Relaxed structures from a DFT study of an O vacancy near the interface of amorphous Al2O3 on bixbyite In2O3(001)

They can include metastable forms and reference structures, such as a clean host or a free molecule. Learned potentials proposed many of the starting structures, and made any amorphous part.

A periodic cell (Al44In48O137, charge +1, net moment 1 μB), relaxed in r2SCAN:
229
Lattice="10.1571 0 0 0 10.1571 0 0 0 26.5713" pbc="T T T"
O 6.505 4.066 0.094
O 1.964 4.526 0.274
O 3.882 9.486 0.325
In 2.678 7.787 0.954
In 7.877 2.712 1.109
In 0.086 4.973 1.089
In 7.608 7.769 1.145
In 0.214 9.848 1.064
In 5.292 0.581 1.239
In 2.708 2.795 1.239
In 5.353 5.446 1.257
O 9.312 1.256 2.075
O 1.205 6.453 2.126
O 6.309 9.107 2.125
O 4.211 4.037 2.218
O 4.01 6.8 2.324
O 1.723 9.179 2.398
O 3.666 1.341 2.533
O 8.741 4.143 2.471
O 6.8 6.346 2.516
O 9.08 8.672 2.458
O 6.509 1.751 2.606
O 1.369 3.644 2.675
In 7.825 0.129 3.315
In 2.664 5.249 3.307
In 0.481 7.764 3.643
In 9.981 2.672 3.675
In 5.523 7.76 3.663
In 4.922 2.676 3.755
In 2.672 0.15 3.982
In 7.791 5.22 4.054
O 4.005 8.719 4.749
O 1.353 1.692 4.818
O 6.449 3.668 4.822
O 9.11 6.803 4.788
O 6.796 9.187 4.845
O 8.749 1.26 4.859
O 3.659 4.131 4.896
O 1.731 6.348 4.868
O 9.208 4.019 5.249
O 6.32 6.43 5.227
O 1.256 9.1 5.199
O 4.11 1.325 5.267
In 0.159 0.479 6.209
In 2.69 2.688 6.208
In 7.782 2.679 6.219
In 5.225 4.884 6.228
In 0.164 5.569 6.2
In 2.676 7.764 6.2
In 7.761 7.767 6.193
In 5.235 9.953 6.197
O 6.345 1.34 7.189
O 1.265 4.026 7.195
O 4.102 6.42 7.183
O 9.192 9.101 7.174
O 8.736 6.338 7.539
O 3.655 9.184 7.539
O 1.728 1.259 7.571
O 9.116 1.706 7.636
O 6.797 4.099 7.554
O 1.347 6.796 7.635
O 6.424 8.73 7.619
O 4.026 3.636 7.668
In 7.763 0.142 8.392
In 2.682 5.213 8.401
In 0.508 2.674 8.741
In 4.876 7.767 8.722
In 9.954 7.757 8.729
In 5.573 2.668 8.758
In 2.697 0.141 9.086
In 7.78 5.214 9.064
O 6.418 6.79 9.832
O 4.038 1.695 9.942
O 9.123 3.631 9.863
O 3.638 6.339 9.939
O 1.332 8.73 9.87
O 8.723 9.187 9.947
O 6.803 1.231 9.971
O 1.728 4.1 9.984
O 1.267 1.332 10.346
O 6.379 4.016 10.302
O 9.197 6.411 10.322
O 4.108 9.107 10.33
In 5.233 5.549 11.214
In 2.666 7.761 11.243
In 7.739 7.752 11.246
In 5.218 0.483 11.321
In 2.686 2.647 11.318
In 7.796 2.677 11.264
In 0.142 4.848 11.266
In 0.134 9.961 11.267
O 4.15 3.996 12.185
O 1.215 6.382 12.344
O 6.301 9.084 12.316
O 9.242 1.348 12.388
O 8.767 4.086 12.643
O 6.789 6.32 12.589
O 3.994 6.809 12.647
O 1.677 9.125 12.647
O 6.468 1.765 12.691
O 9.091 8.735 12.666
O 1.37 3.598 12.757
O 3.648 1.268 12.868
In 7.754 0.11 13.387
In 2.711 5.228 13.364
In 4.927 2.752 13.825
In 5.504 7.631 13.814
In 0.412 7.698 13.8
In 10.013 2.725 13.903
In 7.861 5.283 14.114
In 2.612 10.13 14.197
O 3.704 4.174 14.844
O 8.871 6.989 14.866
O 4.208 9.022 14.97
O 6.91 9.025 15.039
O 6.678 3.606 15.071
O 8.752 1.146 15.199
O 2.146 6.372 15.236
O 5.734 1.307 15.321
O 1.335 1.454 15.285
O 6.088 6.177 15.269
O 9.279 4.114 15.366
O 1.11 8.948 15.436
Al 7.278 2.062 15.761
Al 5.495 9.829 15.822
Al 8.021 8.037 16.002
Al 0.017 0.152 16.144
Al 6.039 4.77 16.281
Al 3.024 5.007 16.276
O 1.483 4.058 16.45
Al 1.666 7.342 16.689
Al 1.551 2.353 16.845
Al 10.057 4.865 16.752
O 9.131 9.073 16.942
O 4.619 4.136 17.124
O 0.065 6.577 17.21
O 7.5 4.878 17.402
O 7.071 7.591 17.398
O 7.295 2.067 17.526
O 5.608 9.842 17.546
O 0.505 1.133 17.609
O 2.837 6.177 17.646
O 1.441 8.558 18.032
O 9.742 3.933 18.336
O 2.418 2.807 18.396
Al 9.848 8.146 18.404
Al 7.978 3.43 18.458
Al 7.581 6.305 18.456
Al 4.166 3.242 18.564
Al 5.841 8.286 18.632
Al 6.476 0.824 18.694
O 4.121 8.03 19.006
Al 0.705 0.714 19.347
O 4.952 1.798 19.317
Al 1.061 3.632 19.404
Al 3.323 6.248 19.419
O 6.178 6.602 19.412
Al 2.58 8.749 19.378
O 8.892 6.955 19.482
O 6.769 9.44 19.632
O 9.701 9.541 19.641
O 6.876 3.938 19.707
O 4.242 4.583 19.671
O 2.421 0.307 19.761
O 7.69 1.494 19.982
O 0.296 2.227 20.206
O 1.846 4.93 20.24
O 2.067 7.355 20.304
Al 5.924 5.349 20.631
Al 8.194 9.863 20.685
Al 3.93 1.034 20.774
Al 6.501 2.6 20.924
O 4.276 6.295 21.216
Al 8.567 6.81 21.297
Al 3.7 4.26 21.444
O 3.095 2.506 21.49
Al 9.291 2.306 21.628
O 5.542 1.257 21.712
O 7.306 5.697 21.734
Al 1.652 6.197 21.666
O 5.447 3.967 21.794
O 7.882 8.397 21.808
O 3.727 9.526 21.753
O 9.152 0.57 22.017
O 10.047 6.138 22.027
O 7.771 2.988 22.092
Al 3.99 7.751 22.21
O 0.164 3.429 22.533
O 2.496 4.703 22.68
Al 1.842 2.884 22.834
O 1.48 0.998 22.914
O 2.397 7.387 22.865
Al 6.94 4.258 23.106
Al 2.921 0.021 23.193
Al 0.001 0.095 23.404
Al 9.954 4.984 23.438
Al 6.939 8.318 23.365
Al 5.729 1.21 23.472
O 5.216 7.777 23.493
O 0.102 8.59 23.943
O 6.905 10.053 23.971
O 4.101 0.953 24.094
O 6.164 2.759 24.145
O 8.424 4.686 24.18
O 6.121 5.429 24.155
O 7.95 7.386 24.436
O 1.684 3.167 24.605
O 0.868 5.891 24.568
Al 1.754 7.733 24.555
O 2.488 9.385 24.648
O 9.498 1.088 24.77
Al 4.832 6.38 24.901
Al 2.341 4.897 25.175
O 4.12 4.606 25.303
Al 7.477 5.805 25.286
Al 7.931 0.384 25.375
O 3.136 6.83 25.444
Al 9.443 7.795 25.398
Al 0.483 2.275 25.579
Al 5.279 3.288 25.577
Al 3.234 0.499 25.746
O 6.022 6.756 26.287
O 0.882 8.094 26.31
O 8.611 9.176 26.3
O 4.228 2.026 26.418
O 1.601 1.188 26.522
O 6.935 1.213 26.495
O 9.594 3.252 26.545
O 8.795 6.361 26.542

A periodic cell (Al44In48O137, charge +2), relaxed in r2SCAN:
229
Lattice="10.1571 0 0 0 10.1571 0 0 0 26.5713" pbc="T T T"
O 6.516 4.05 0.111
O 1.981 4.524 0.292
O 3.894 9.479 0.337
In 2.694 7.778 0.957
In 7.891 2.702 1.116
In 0.096 4.967 1.089
In 7.618 7.76 1.148
In 0.228 9.839 1.069
In 5.307 0.572 1.244
In 2.721 2.784 1.243
In 5.363 5.434 1.26
O 9.327 1.245 2.091
O 1.216 6.441 2.14
O 6.321 9.097 2.138
O 4.223 4.029 2.233
O 4.021 6.79 2.336
O 1.734 9.168 2.413
O 3.68 1.331 2.547
O 8.758 4.131 2.484
O 6.81 6.336 2.527
O 9.09 8.661 2.47
O 6.523 1.74 2.621
O 1.389 3.627 2.691
In 7.838 0.118 3.318
In 2.675 5.238 3.308
In 0.493 7.754 3.646
In 9.994 2.66 3.678
In 5.535 7.749 3.665
In 4.934 2.665 3.759
In 2.684 0.139 3.986
In 7.803 5.209 4.056
O 1.363 1.68 4.835
O 6.46 3.657 4.836
O 9.125 6.791 4.803
O 4.021 8.707 4.765
O 8.76 1.247 4.874
O 3.67 4.122 4.912
O 1.746 6.335 4.88
O 6.81 9.177 4.859
O 6.333 6.419 5.241
O 1.27 9.087 5.214
O 4.122 1.315 5.282
O 9.219 4.008 5.263
In 0.17 0.468 6.213
In 2.702 2.678 6.211
In 7.795 2.667 6.221
In 5.236 4.872 6.23
In 0.178 5.558 6.202
In 2.689 7.751 6.203
In 7.772 7.755 6.196
In 5.248 9.941 6.198
O 6.356 1.327 7.201
O 1.277 4.015 7.208
O 4.115 6.407 7.197
O 9.203 9.091 7.186
O 1.74 1.249 7.588
O 6.808 4.085 7.567
O 8.748 6.329 7.553
O 1.359 6.783 7.648
O 6.436 8.719 7.632
O 3.668 9.17 7.555
O 9.128 1.694 7.651
O 4.037 3.624 7.684
In 7.775 0.13 8.393
In 2.693 5.201 8.404
In 0.521 2.662 8.744
In 9.964 7.745 8.731
In 4.887 7.755 8.726
In 5.587 2.657 8.761
In 2.709 0.128 9.093
In 7.79 5.203 9.069
O 6.427 6.781 9.842
O 9.135 3.618 9.872
O 3.646 6.328 9.948
O 1.342 8.716 9.877
O 6.816 1.22 9.977
O 4.051 1.684 9.957
O 1.739 4.089 9.994
O 8.733 9.175 9.955
O 6.39 4.007 10.311
O 9.207 6.398 10.333
O 4.117 9.097 10.343
O 1.28 1.318 10.361
In 5.242 5.538 11.219
In 2.677 7.748 11.248
In 5.231 0.473 11.325
In 2.696 2.637 11.324
In 7.806 2.666 11.267
In 0.151 4.833 11.271
In 7.752 7.74 11.252
In 0.144 9.945 11.271
O 4.157 3.986 12.19
O 1.226 6.368 12.349
O 6.315 9.076 12.317
O 9.252 1.334 12.392
O 8.775 4.072 12.645
O 6.798 6.31 12.59
O 1.69 9.111 12.643
O 6.473 1.752 12.686
O 4.004 6.796 12.654
O 9.105 8.725 12.669
O 1.373 3.584 12.758
O 3.651 1.258 12.879
In 7.763 0.098 13.394
In 2.719 5.215 13.376
In 4.937 2.74 13.833
In 5.517 7.619 13.82
In 0.426 7.685 13.81
In 10.023 2.712 13.91
In 7.863 5.264 14.117
In 2.611 10.116 14.2
O 3.692 4.137 14.844
O 8.882 6.968 14.851
O 4.225 9.026 14.951
O 6.925 8.999 15.033
O 6.673 3.598 15.062
O 8.762 1.137 15.185
O 2.16 6.366 15.236
O 5.759 1.289 15.301
O 1.348 1.454 15.275
O 6.096 6.159 15.266
O 9.269 4.08 15.367
O 1.111 8.963 15.409
Al 7.292 2.061 15.758
Al 5.514 9.815 15.819
Al 8.035 8.01 16.005
Al 0.023 0.139 16.145
Al 6.059 4.761 16.299
Al 3.03 4.975 16.284
O 1.473 4.047 16.432
Al 1.676 7.289 16.719
Al 1.55 2.349 16.848
Al 10.038 4.835 16.762
O 9.142 9.056 16.933
O 4.628 4.123 17.12
O 0.06 6.551 17.2
O 7.527 4.854 17.405
O 7.087 7.564 17.399
O 7.296 2.057 17.514
O 5.624 9.825 17.539
O 0.518 1.117 17.603
O 2.837 6.14 17.654
O 1.448 8.531 18.022
O 9.753 3.903 18.341
O 2.426 2.807 18.386
Al 9.852 8.137 18.409
Al 7.99 3.387 18.489
Al 7.596 6.28 18.468
Al 4.176 3.233 18.57
Al 5.856 8.27 18.636
Al 6.479 0.816 18.69
O 4.13 8.011 18.988
O 4.956 1.782 19.308
Al 0.718 0.707 19.352
Al 1.075 3.624 19.414
Al 3.33 6.231 19.432
O 6.194 6.596 19.418
Al 2.592 8.735 19.372
O 8.909 6.942 19.485
O 6.781 9.438 19.63
O 9.709 9.536 19.634
O 6.882 3.943 19.71
O 4.252 4.571 19.677
O 2.433 0.294 19.752
O 7.703 1.511 19.954
O 0.313 2.217 20.213
O 1.858 4.926 20.241
O 2.079 7.348 20.306
Al 5.936 5.349 20.645
Al 8.207 9.856 20.686
Al 3.946 1.022 20.777
Al 6.518 2.602 20.93
O 4.29 6.29 21.218
Al 8.585 6.803 21.306
O 3.11 2.494 21.493
Al 3.718 4.245 21.453
Al 9.316 2.303 21.645
O 5.565 1.251 21.708
O 7.321 5.692 21.744
Al 1.667 6.191 21.674
O 5.464 3.961 21.802
O 7.897 8.392 21.809
O 3.742 9.521 21.755
O 9.163 0.565 22.015
O 10.064 6.131 22.036
O 7.792 2.984 22.092
Al 4.006 7.745 22.217
O 0.186 3.425 22.545
O 2.515 4.694 22.684
Al 1.863 2.877 22.847
O 1.491 0.991 22.921
O 2.413 7.379 22.871
Al 6.959 4.25 23.116
Al 2.934 0.015 23.197
Al 0.012 0.086 23.407
Al 9.973 4.98 23.448
Al 6.955 8.311 23.369
Al 5.745 1.203 23.473
O 5.232 7.767 23.5
O 0.12 8.584 23.951
O 6.92 10.046 23.976
O 4.115 0.95 24.097
O 6.183 2.75 24.151
O 8.443 4.678 24.189
O 6.137 5.419 24.167
O 7.967 7.381 24.442
O 1.703 3.16 24.619
O 0.887 5.885 24.58
Al 1.771 7.726 24.561
O 2.507 9.376 24.654
O 9.51 1.08 24.774
Al 4.849 6.375 24.909
Al 2.358 4.891 25.19
O 4.138 4.601 25.321
Al 7.496 5.802 25.289
Al 7.944 0.375 25.38
Al 9.46 7.79 25.405
O 3.153 6.824 25.456
Al 0.496 2.265 25.585
Al 5.296 3.278 25.583
Al 3.249 0.49 25.751
O 6.04 6.748 26.299
O 0.898 8.089 26.322
O 8.626 9.169 26.31
O 4.243 2.015 26.428
O 1.613 1.178 26.533
O 6.951 1.2 26.508
O 9.611 3.24 26.558
O 8.811 6.354 26.551

A periodic cell (Al44In48O137, charge +2), relaxed in r2SCAN:
229
Lattice="10.1571 0 0 0 10.1571 0 0 0 26.5713" pbc="T T T"
O 6.535 4.073 0.092
O 1.98 4.551 0.286
O 3.89 9.48 0.325
In 2.681 7.789 0.95
In 7.891 2.713 1.103
In 0.092 4.978 1.082
In 7.611 7.768 1.141
In 0.221 9.85 1.061
In 5.299 0.581 1.233
In 2.716 2.8 1.228
In 5.351 5.441 1.244
O 9.317 1.257 2.074
O 1.204 6.456 2.131
O 6.312 9.107 2.121
O 4.217 4.038 2.218
O 4.008 6.799 2.318
O 1.724 9.179 2.401
O 3.669 1.34 2.529
O 8.748 4.144 2.47
O 6.796 6.346 2.513
O 9.08 8.675 2.46
O 6.513 1.753 2.604
O 1.377 3.64 2.673
In 7.825 0.131 3.305
In 2.661 5.251 3.294
In 0.478 7.766 3.637
In 5.518 7.761 3.648
In 4.92 2.674 3.745
In 9.98 2.676 3.663
In 2.667 0.153 3.971
In 7.786 5.222 4.041
O 4.002 8.717 4.746
O 1.344 1.693 4.811
O 6.441 3.674 4.812
O 9.105 6.804 4.785
O 6.791 9.191 4.838
O 8.742 1.265 4.854
O 3.651 4.133 4.89
O 1.727 6.345 4.868
O 9.201 4.022 5.247
O 6.311 6.434 5.221
O 1.252 9.101 5.197
O 4.098 1.328 5.263
In 0.149 0.483 6.192
In 2.676 2.693 6.191
In 7.772 2.685 6.201
In 5.211 4.89 6.209
In 0.154 5.574 6.189
In 2.667 7.763 6.188
In 7.749 7.77 6.175
In 5.225 9.951 6.176
O 6.331 1.344 7.161
O 1.253 4.032 7.191
O 4.089 6.421 7.181
O 9.181 9.105 7.158
O 6.778 4.103 7.54
O 8.72 6.348 7.531
O 3.643 9.184 7.534
O 1.712 1.263 7.559
O 9.101 1.708 7.627
O 1.333 6.8 7.633
O 6.408 8.73 7.609
O 4.003 3.644 7.657
In 7.746 0.145 8.358
In 2.665 5.216 8.392
In 0.488 2.681 8.72
In 5.545 2.669 8.724
In 4.858 7.77 8.709
In 9.937 7.764 8.713
In 7.747 5.236 9.044
In 2.683 0.14 9.068
O 9.097 3.659 9.824
O 6.392 6.806 9.837
O 6.769 1.236 9.922
O 4.013 1.696 9.919
O 3.616 6.343 9.931
O 1.317 8.725 9.872
O 8.701 9.192 9.916
O 1.7 4.106 9.985
O 1.258 1.329 10.312
O 6.334 4.038 10.268
O 9.173 6.432 10.314
O 4.089 9.102 10.328
In 7.747 2.699 11.195
In 0.109 4.86 11.24
In 5.204 5.559 11.214
In 2.653 7.751 11.242
In 7.719 7.78 11.234
In 0.112 9.975 11.228
In 5.206 0.485 11.286
In 2.648 2.634 11.303
O 4.096 3.994 12.144
O 9.19 1.384 12.223
O 1.205 6.364 12.34
O 6.3 9.111 12.322
O 6.417 1.789 12.616
O 8.674 4.165 12.58
O 6.778 6.348 12.585
O 9.085 8.773 12.633
O 1.661 9.136 12.647
O 3.975 6.8 12.658
O 3.635 1.238 12.816
O 1.3 3.542 12.768
In 7.756 0.177 13.364
In 2.69 5.173 13.374
In 0.379 7.707 13.746
In 4.916 2.728 13.781
In 9.8 2.809 13.808
In 5.525 7.628 13.809
In 7.846 5.356 14.145
In 2.739 10.039 14.161
O 3.705 4.047 14.809
O 8.594 1.434 14.912
O 8.889 7.059 14.868
O 6.652 3.662 15.037
O 4.31 8.967 14.961
O 7.007 9.114 15.07
O 2.179 6.114 15.245
O 5.657 1.331 15.314
O 9.338 4.272 15.298
O 6.062 6.201 15.287
O 1.358 8.6 15.421
O 1.841 0.975 15.736
Al 7.197 2.116 15.721
Al 5.548 9.841 15.824
Al 8.136 8.149 16.03
Al 3.052 4.831 16.273
Al 6.038 4.782 16.286
O 1.508 3.852 16.45
Al 1.771 7.178 16.623
Al 0.768 9.834 16.633
Al 10.145 4.792 16.755
Al 1.67 2.202 17.003
O 9.357 9.01 16.982
O 4.637 4.074 17.113
O 0.193 6.496 17.276
O 7.505 4.857 17.392
O 7.176 7.628 17.399
O 7.286 2.061 17.49
O 5.637 9.833 17.547
O 2.894 6.085 17.628
O 0.565 1.075 17.8
O 1.541 8.629 17.908
O 9.769 3.894 18.343
Al 7.613 6.289 18.428
O 2.481 2.812 18.501
Al 7.998 3.396 18.451
Al 9.941 8.021 18.479
Al 4.226 3.232 18.6
Al 5.885 8.277 18.619
Al 6.513 0.815 18.687
O 4.15 8.013 18.975
O 4.994 1.78 19.337
Al 1.086 3.626 19.44
Al 3.347 6.236 19.404
O 6.2 6.587 19.372
Al 2.636 8.763 19.357
Al 0.715 0.704 19.529
O 8.919 6.887 19.494
O 6.808 9.428 19.628
O 6.893 3.921 19.696
O 4.29 4.592 19.677
O 9.78 9.448 19.713
O 2.454 0.294 19.808
O 7.731 1.489 19.954
O 2 7.355 20.185
O 0.327 2.253 20.296
O 1.89 4.926 20.262
Al 5.942 5.335 20.603
Al 8.223 9.839 20.694
Al 3.976 1.035 20.801
Al 6.535 2.59 20.919
O 4.258 6.326 21.19
Al 8.578 6.794 21.307
O 3.13 2.505 21.515
Al 3.717 4.264 21.453
Al 1.666 6.214 21.639
O 5.587 1.252 21.723
Al 9.322 2.32 21.701
O 7.305 5.694 21.727
O 5.466 3.972 21.791
O 7.899 8.385 21.815
O 3.771 9.523 21.764
O 9.177 0.568 22.02
O 10.066 6.131 22.025
O 7.79 2.993 22.095
Al 4.021 7.757 22.228
O 0.193 3.434 22.602
O 2.53 4.712 22.703
O 2.395 7.414 22.82
O 1.499 0.997 22.913
Al 1.881 2.893 22.864
Al 6.945 4.264 23.103
Al 2.941 0.02 23.194
Al 0.025 0.086 23.414
Al 6.96 8.315 23.376
Al 5.752 1.208 23.484
Al 9.969 5.001 23.454
O 5.237 7.773 23.507
O 0.114 8.581 23.945
O 6.929 10.05 23.976
O 4.121 0.947 24.099
O 6.178 2.763 24.148
O 8.433 4.692 24.178
O 6.129 5.429 24.158
O 7.966 7.379 24.444
Al 1.762 7.731 24.538
O 1.74 3.159 24.636
O 0.884 5.902 24.575
O 2.497 9.382 24.643
O 9.519 1.086 24.77
Al 4.852 6.385 24.909
Al 2.37 4.91 25.184
Al 7.487 5.796 25.294
Al 7.951 0.382 25.379
O 4.151 4.616 25.356
O 3.148 6.829 25.413
Al 9.459 7.787 25.405
Al 0.505 2.275 25.58
Al 5.303 3.285 25.587
Al 3.244 0.495 25.747
O 6.037 6.762 26.293
O 0.897 8.095 26.312
O 8.627 9.174 26.304
O 4.244 2.022 26.422
O 1.613 1.183 26.529
O 6.949 1.214 26.493
O 9.614 3.252 26.542
O 8.808 6.359 26.549

A periodic cell (Al44In48O137, charge +2), relaxed in HSE06:
229
Lattice="10.1571 0 0 0 10.1571 0 0 0 26.5713" pbc="T T T"
O 6.482 4.025 0.152
O 1.964 4.521 0.285
O 3.88 9.491 0.346
In 2.681 7.796 0.961
In 7.883 2.702 1.115
In 0.092 4.963 1.094
In 0.219 9.855 1.081
In 5.299 0.578 1.241
In 2.72 2.797 1.245
In 7.622 7.768 1.155
In 5.361 5.439 1.267
O 9.313 1.254 2.093
O 1.199 6.445 2.14
O 6.317 9.101 2.126
O 4.204 4.048 2.236
O 4.008 6.798 2.321
O 1.717 9.177 2.412
O 3.669 1.342 2.543
O 8.746 4.139 2.478
O 6.799 6.351 2.523
O 9.08 8.679 2.475
O 6.504 1.737 2.617
O 1.376 3.635 2.684
In 7.822 0.132 3.316
In 2.655 5.248 3.303
In 0.478 7.761 3.642
In 9.98 2.675 3.672
In 5.519 7.766 3.653
In 4.917 2.676 3.752
In 2.667 0.154 3.98
In 7.788 5.221 4.048
O 1.344 1.69 4.822
O 6.439 3.677 4.816
O 9.106 6.801 4.792
O 4.005 8.72 4.752
O 6.788 9.189 4.844
O 8.745 1.268 4.86
O 3.652 4.131 4.901
O 1.726 6.348 4.872
O 6.313 6.434 5.223
O 1.254 9.102 5.2
O 4.096 1.328 5.269
O 9.198 4.025 5.252
In 0.149 0.484 6.196
In 2.677 2.694 6.197
In 7.771 2.687 6.204
In 5.21 4.893 6.21
In 0.153 5.576 6.193
In 2.667 7.765 6.19
In 7.748 7.772 6.177
In 5.224 9.954 6.18
O 6.332 1.347 7.162
O 1.255 4.036 7.195
O 4.087 6.423 7.184
O 9.177 9.11 7.159
O 6.774 4.106 7.539
O 8.72 6.354 7.534
O 3.642 9.184 7.538
O 1.708 1.268 7.565
O 9.102 1.71 7.627
O 1.33 6.802 7.632
O 6.404 8.736 7.607
O 4.003 3.65 7.659
In 7.744 0.15 8.356
In 2.664 5.22 8.392
In 0.485 2.687 8.719
In 5.543 2.675 8.721
In 4.856 7.774 8.708
In 9.937 7.769 8.711
In 7.744 5.242 9.04
In 2.682 0.145 9.069
O 9.095 3.669 9.822
O 6.389 6.81 9.836
O 6.765 1.246 9.913
O 4.011 1.698 9.92
O 3.615 6.352 9.929
O 1.315 8.732 9.877
O 8.702 9.196 9.909
O 1.692 4.112 9.981
O 1.26 1.335 10.31
O 6.332 4.047 10.26
O 9.17 6.439 10.308
O 4.086 9.11 10.325
In 7.74 2.708 11.184
In 0.108 4.873 11.233
In 5.201 5.564 11.209
In 2.656 7.759 11.241
In 7.72 7.787 11.226
In 0.11 9.985 11.22
In 5.207 0.492 11.278
In 2.645 2.643 11.298
O 4.088 4.003 12.139
O 9.178 1.393 12.207
O 1.206 6.37 12.345
O 6.308 9.123 12.313
O 6.409 1.796 12.602
O 8.67 4.181 12.568
O 6.776 6.359 12.577
O 9.088 8.79 12.619
O 3.975 6.802 12.652
O 1.665 9.143 12.65
O 3.634 1.246 12.816
O 1.293 3.55 12.76
In 7.755 0.188 13.352
In 2.689 5.176 13.374
In 0.376 7.724 13.734
In 4.914 2.727 13.774
In 9.783 2.827 13.785
In 5.528 7.63 13.796
In 7.845 5.366 14.14
In 2.751 10.04 14.155
O 3.721 4.058 14.8
O 8.889 7.069 14.844
O 8.585 1.456 14.884
O 4.334 8.983 14.934
O 6.651 3.667 15.031
O 7.023 9.123 15.064
O 2.174 6.089 15.249
O 5.663 1.336 15.309
O 9.338 4.279 15.283
O 6.075 6.203 15.272
O 1.369 8.576 15.419
O 1.861 0.946 15.743
Al 7.198 2.124 15.717
Al 5.566 9.845 15.817
Al 8.142 8.145 16.022
Al 3.049 4.814 16.271
Al 6.03 4.785 16.273
O 1.508 3.825 16.438
Al 1.76 7.153 16.622
Al 0.79 9.809 16.635
Al 10.152 4.778 16.739
Al 1.677 2.181 17
O 9.37 8.999 16.969
O 4.635 4.071 17.109
O 0.182 6.481 17.265
O 7.493 4.86 17.388
O 7.183 7.629 17.395
O 7.293 2.059 17.49
O 5.646 9.832 17.541
O 2.885 6.069 17.627
O 0.58 1.052 17.796
O 1.539 8.605 17.912
O 9.767 3.886 18.326
Al 7.992 3.407 18.435
Al 7.615 6.29 18.423
O 2.484 2.803 18.492
Al 9.934 8.02 18.47
Al 4.228 3.229 18.599
Al 5.888 8.276 18.615
Al 6.514 0.814 18.691
O 4.152 8.003 18.964
O 4.992 1.776 19.338
Al 1.087 3.618 19.426
Al 3.34 6.223 19.403
O 6.206 6.586 19.369
Al 2.641 8.749 19.356
Al 0.719 0.694 19.525
O 8.92 6.885 19.489
O 6.809 9.425 19.622
O 6.901 3.913 19.696
O 4.295 4.588 19.675
O 9.778 9.445 19.704
O 2.456 0.279 19.809
O 7.725 1.475 19.97
O 1.891 4.923 20.239
O 2.016 7.349 20.195
O 0.323 2.246 20.28
Al 5.946 5.332 20.601
Al 8.225 9.837 20.689
Al 3.973 1.034 20.806
Al 6.533 2.588 20.923
O 4.258 6.318 21.188
Al 8.581 6.792 21.303
Al 3.718 4.259 21.444
O 3.126 2.502 21.513
Al 1.677 6.203 21.639
O 5.577 1.258 21.729
Al 9.315 2.312 21.686
O 7.31 5.691 21.722
O 5.468 3.973 21.789
O 7.899 8.383 21.811
O 3.771 9.523 21.774
O 9.191 0.562 22.015
O 10.073 6.132 22.018
O 7.786 2.985 22.103
Al 4.02 7.75 22.228
O 0.185 3.431 22.583
O 2.517 4.705 22.676
O 2.402 7.404 22.828
O 1.505 0.997 22.924
Al 1.871 2.893 22.854
Al 6.951 4.264 23.108
Al 2.949 0.022 23.203
Al 0.03 0.092 23.42
Al 9.985 5 23.445
Al 6.957 8.329 23.37
Al 5.749 1.218 23.49
O 5.243 7.766 23.5
O 0.127 8.59 23.958
O 6.926 10.059 23.978
O 4.124 0.949 24.112
O 6.175 2.768 24.161
O 8.444 4.718 24.171
O 6.141 5.43 24.169
O 7.972 7.417 24.448
Al 1.773 7.727 24.545
O 1.715 3.169 24.624
O 0.899 5.901 24.57
O 2.51 9.379 24.65
O 9.516 1.089 24.774
Al 4.852 6.369 24.92
Al 2.361 4.903 25.194
O 4.14 4.61 25.331
Al 7.504 5.843 25.268
Al 7.952 0.382 25.384
O 3.154 6.826 25.435
Al 9.47 7.81 25.417
Al 0.5 2.282 25.587
Al 5.288 3.281 25.597
Al 3.239 0.497 25.758
O 6.045 6.741 26.301
O 0.906 8.102 26.325
O 8.638 9.185 26.322
O 4.231 2.018 26.434
O 1.605 1.188 26.537
O 6.951 1.198 26.509
O 8.81 6.374 26.547
O 9.601 3.246 26.556
